Relaxed structures: Pnma BaH2(100) on P63/mmc WSe2(0001)

3 cells of BaH2(100) on 10 of WSe2(0001), with [011] along [5-4-10]; the film is strained by +1.9% and −4.6% in the plane and +0.7% along its normal. The learned potential PET-MAD placed the film on the substrate, for up to three pairs of terminations. DFT then relaxed up to 6 Å on each side of the interface, with the rest of the substrate held and the rest of the film rigid, and the same atoms of each slab alone.

The interface (36 Ba, 72 H, 80 Se and 40 W atoms), relaxed in r2SCAN+rVV10:
228
Lattice="-1.6497 8.5719 0 -9.8979 -5.7146 0 0 0 60.48" pbc="T T F"
Se -9.892 -1.912 7.921
Se -6.592 -1.912 7.921
Se -8.242 0.946 7.921
Se -4.942 0.946 7.921
Se -1.643 0.946 7.921
Se -9.892 3.803 7.921
Se -6.592 3.803 7.921
Se -3.293 3.803 7.921
Se -4.942 6.66 7.921
Se -1.643 6.66 7.921
W -9.894 -3.816 9.584
W -8.245 -0.959 9.584
W -4.945 -0.959 9.584
W -9.894 1.898 9.584
W -6.595 1.898 9.584
W -3.296 1.898 9.584
W -8.245 4.755 9.584
W -4.945 4.755 9.584
W -1.646 4.755 9.584
W -3.296 7.613 9.584
Se -9.894 -1.912 11.245
Se -6.595 -1.912 11.245
Se -8.245 0.945 11.245
Se -4.945 0.945 11.245
Se -1.646 0.945 11.245
Se -9.894 3.803 11.245
Se -6.595 3.803 11.245
Se -3.295 3.803 11.245
Se -4.945 6.66 11.245
Se -1.646 6.66 11.245
Se -9.898 -3.81 14.561
Se -6.599 -3.81 14.561
Se -8.248 -0.952 14.561
Se -4.949 -0.952 14.561
Se -1.65 -0.952 14.561
Se -9.898 1.905 14.561
Se -6.599 1.905 14.561
Se -3.299 1.905 14.561
Se -4.949 4.762 14.561
Se -1.65 4.762 14.561
W -8.248 -4.762 16.227
W -9.898 -1.905 16.227
W -6.599 -1.905 16.227
W -3.299 -1.905 16.227
W -8.248 0.952 16.227
W -4.949 0.952 16.227
W -1.65 0.952 16.227
W -6.599 3.81 16.227
W -3.299 3.81 16.227
W -1.65 6.667 16.227
Se -9.898 -3.81 17.893
Se -6.599 -3.81 17.893
Se -8.248 -0.952 17.893
Se -4.949 -0.952 17.893
Se -1.65 -0.952 17.893
Se -9.898 1.905 17.893
Se -6.599 1.905 17.893
Se -3.299 1.905 17.893
Se -4.949 4.762 17.893
Se -1.65 4.762 17.893
Se -8.248 -4.762 21.103
Se -9.898 -1.905 21.103
Se -6.599 -1.905 21.103
Se -3.299 -1.905 21.103
Se -8.248 0.952 21.103
Se -4.949 0.952 21.103
Se -1.65 0.952 21.103
Se -6.599 3.81 21.103
Se -3.299 3.81 21.103
Se -1.65 6.667 21.103
W -9.898 -3.81 22.769
W -6.599 -3.81 22.769
W -8.248 -0.952 22.769
W -4.949 -0.952 22.769
W -1.65 -0.952 22.769
W -9.898 1.905 22.769
W -6.599 1.905 22.769
W -3.299 1.905 22.769
W -4.949 4.762 22.769
W -1.65 4.762 22.769
Se -8.248 -4.762 24.435
Se -9.898 -1.905 24.435
Se -6.599 -1.905 24.435
Se -3.299 -1.905 24.435
Se -8.248 0.952 24.435
Se -4.949 0.952 24.435
Se -1.65 0.952 24.435
Se -6.599 3.81 24.435
Se -3.299 3.81 24.435
Se -1.65 6.667 24.435
Se -9.925 -3.816 27.691
Se -6.622 -3.813 27.684
Se -8.273 -0.954 27.686
Se -4.967 -0.956 27.692
Se -1.669 -0.955 27.694
Se -9.914 1.908 27.686
Se -6.612 1.912 27.68
Se -3.322 1.904 27.689
Se -4.965 4.769 27.696
Se -1.673 4.766 27.696
W -6.624 -1.912 29.346
W -8.257 0.958 29.346
W -8.267 -4.762 29.356
W -9.923 -1.909 29.352
W -3.318 -1.9 29.365
W -1.68 0.945 29.359
W -4.974 0.951 29.353
W -6.618 3.816 29.351
W -3.322 3.808 29.36
W -1.663 6.676 29.36
Se -9.925 -3.812 31.017
Se -6.617 -3.809 31.027
Se -4.985 -0.957 31.026
Se -1.662 -0.958 31.036
Se -8.27 -0.949 31.011
Se -9.899 1.903 31.019
Se -6.621 1.92 31.016
Se -3.33 1.902 31.02
Se -4.969 4.759 31.034
Se -1.667 4.767 31.022
H -3.438 -0.113 33.393
H -7.357 0.747 33.454
H -11.219 1.761 33.481
H -8.701 -3.809 33.739
H -2.675 2.933 33.721
H -6.558 3.81 33.653
Ba -5.017 1.786 34.312
Ba -1.166 0.858 34.352
Ba -8.87 2.719 34.37
Ba -5.771 6.148 34.502
Ba -7.972 -1.491 34.581
Ba -1.935 5.216 34.603
H -5.681 -0.603 35.226
H -9.545 0.335 35.278
H -3.526 7.038 35.252
H -6.531 -3.491 35.895
H -10.393 -2.527 35.916
H -4.367 4.14 35.881
H -3.223 0.934 36.382
H -7.051 1.862 36.388
H -10.925 2.808 36.4
H -4.063 -2.086 37.086
H -7.904 -1.136 37.145
H -1.868 5.54 37.166
Ba -5.598 -0.149 37.808
Ba -9.453 0.797 37.838
Ba -3.416 7.475 37.821
Ba -8.638 -3.491 37.922
Ba -2.594 3.179 37.92
Ba -6.435 4.136 37.91
H -1.044 1.254 38.605
H -4.893 2.206 38.605
H -8.742 3.159 38.605
H -6.227 -2.424 39.343
H -10.076 -1.471 39.343
H -4.027 5.196 39.343
H -3.536 -0.175 39.791
H -7.386 0.778 39.791
H -11.235 1.73 39.791
H -8.719 -3.852 40.53
H -2.67 2.815 40.53
H -6.519 3.767 40.53
Ba -1.132 0.89 41.203
Ba -4.981 1.842 41.203
Ba -8.83 2.794 41.203
Ba -8.006 -1.491 41.326
Ba -1.957 5.176 41.326
Ba -5.807 6.128 41.326
H -5.695 -0.519 42.002
H -9.544 0.434 42.002
H -3.495 7.101 42.002
H -6.561 -3.508 42.74
H -10.41 -2.556 42.74
H -4.361 4.111 42.74
H -3.202 0.911 43.188
H -7.051 1.864 43.188
H -10.9 2.816 43.188
H -4.068 -2.079 43.926
H -7.917 -1.126 43.926
H -1.868 5.541 43.926
Ba -5.606 -0.155 44.6
Ba -9.455 0.797 44.6
Ba -3.406 7.464 44.6
Ba -8.63 -3.488 44.722
Ba -2.582 3.179 44.722
Ba -6.431 4.131 44.722
H -1.044 1.254 45.398
H -4.893 2.206 45.398
H -8.742 3.159 45.398
H -6.227 -2.424 46.136
H -10.076 -1.471 46.136
H -4.027 5.196 46.136
H -3.536 -0.175 46.584
H -7.386 0.778 46.584
H -11.235 1.73 46.584
H -8.719 -3.852 47.323
H -2.67 2.815 47.323
H -6.519 3.767 47.323
Ba -1.125 0.894 48.032
Ba -4.974 1.846 48.032
Ba -8.823 2.799 48.032
Ba -8.015 -1.506 48.116
Ba -1.967 5.161 48.116
Ba -5.816 6.114 48.116
H -5.701 -0.516 48.796
H -9.55 0.437 48.796
H -3.501 7.104 48.796
H -6.551 -3.514 49.551
H -10.4 -2.562 49.551
H -4.352 4.105 49.551
H -3.204 0.913 50.057
H -7.054 1.866 50.057
H -10.903 2.818 50.057
H -4.064 -1.971 50.664
H -7.914 -1.019 50.664
H -1.865 5.648 50.664
Ba -5.634 -0.151 51.373
Ba -9.483 0.801 51.373
Ba -3.434 7.468 51.373
Ba -8.597 -3.393 51.671
Ba -2.548 3.274 51.671
Ba -6.397 4.226 51.671
H -1.045 1.204 52.351
H -4.894 2.156 52.351
H -8.743 3.108 52.351
H -6.273 -2.385 52.616
H -10.122 -1.433 52.616
H -4.073 5.234 52.616

The strained slab of Pnma BaH2(100) alone (36 Ba and 72 H atoms), relaxed in r2SCAN+rVV10:
108
Lattice="-1.6497 8.5719 0 -9.8979 -5.7146 0 0 0 33.6" pbc="T T F"
H -3.494 -0.204 7.139
H -7.341 0.752 7.139
H -11.197 1.709 7.142
H -8.721 -3.781 7.408
H -2.671 2.881 7.405
H -6.521 3.834 7.405
Ba -1.168 0.809 8.09
Ba -5.018 1.762 8.088
Ba -8.868 2.716 8.086
Ba -7.98 -1.477 8.392
Ba -1.935 5.187 8.39
Ba -5.782 6.138 8.392
H -5.699 -0.606 9.102
H -9.552 0.347 9.098
H -3.5 7.013 9.103
H -6.555 -3.493 9.708
H -10.408 -2.539 9.709
H -4.357 4.127 9.707
H -3.215 0.934 10.217
H -7.064 1.888 10.216
H -10.911 2.842 10.217
H -4.064 -2.064 10.972
H -7.913 -1.11 10.969
H -1.866 5.557 10.971
Ba -9.449 0.832 11.65
Ba -8.639 -3.472 11.743
Ba -5.597 -0.121 11.65
Ba -2.591 3.196 11.745
Ba -6.441 4.146 11.744
Ba -3.4 7.498 11.653
H -1.046 1.272 12.45
H -4.895 2.224 12.45
H -8.744 3.177 12.45
H -6.229 -2.406 13.188
H -10.078 -1.453 13.188
H -4.029 5.214 13.188
H -3.538 -0.157 13.636
H -7.387 0.796 13.636
H -11.237 1.748 13.636
H -8.72 -3.834 14.375
H -2.672 2.833 14.375
H -6.521 3.785 14.375
Ba -1.134 0.908 15.048
Ba -4.983 1.86 15.048
Ba -8.832 2.813 15.048
Ba -8.008 -1.473 15.172
Ba -1.959 5.194 15.172
Ba -5.809 6.146 15.172
H -5.697 -0.501 15.847
H -9.546 0.452 15.847
H -3.497 7.119 15.847
H -6.562 -3.49 16.585
H -10.412 -2.538 16.585
H -4.363 4.129 16.585
H -3.204 0.929 17.034
H -7.053 1.882 17.034
H -10.902 2.834 17.034
H -4.07 -2.061 17.771
H -7.919 -1.108 17.771
H -1.87 5.559 17.771
Ba -5.607 -0.137 18.446
Ba -9.457 0.816 18.446
Ba -3.408 7.482 18.446
Ba -8.632 -3.47 18.567
Ba -2.584 3.197 18.567
Ba -6.433 4.149 18.567
H -1.046 1.272 19.243
H -4.895 2.224 19.243
H -8.744 3.177 19.243
H -6.229 -2.406 19.982
H -10.078 -1.453 19.982
H -4.029 5.214 19.982
H -3.538 -0.157 20.43
H -7.387 0.796 20.43
H -11.237 1.748 20.43
H -8.72 -3.834 21.169
H -2.672 2.833 21.169
H -6.521 3.785 21.169
Ba -1.127 0.912 21.877
Ba -4.976 1.864 21.877
Ba -8.825 2.817 21.877
Ba -8.017 -1.488 21.962
Ba -1.969 5.179 21.962
Ba -5.818 6.132 21.962
H -5.703 -0.498 22.641
H -9.552 0.455 22.641
H -3.503 7.122 22.641
H -6.553 -3.496 23.396
H -10.402 -2.544 23.396
H -4.354 4.123 23.396
H -3.206 0.931 23.902
H -7.056 1.884 23.902
H -10.905 2.836 23.902
H -4.066 -1.953 24.509
H -7.915 -1.001 24.509
H -1.867 5.666 24.509
Ba -5.636 -0.133 25.218
Ba -9.485 0.819 25.218
Ba -3.436 7.486 25.218
Ba -8.599 -3.375 25.516
Ba -2.55 3.292 25.516
Ba -6.399 4.244 25.516
H -1.047 1.222 26.197
H -4.896 2.174 26.197
H -8.745 3.127 26.197
H -6.274 -2.367 26.461
H -10.124 -1.415 26.461
H -4.075 5.252 26.461
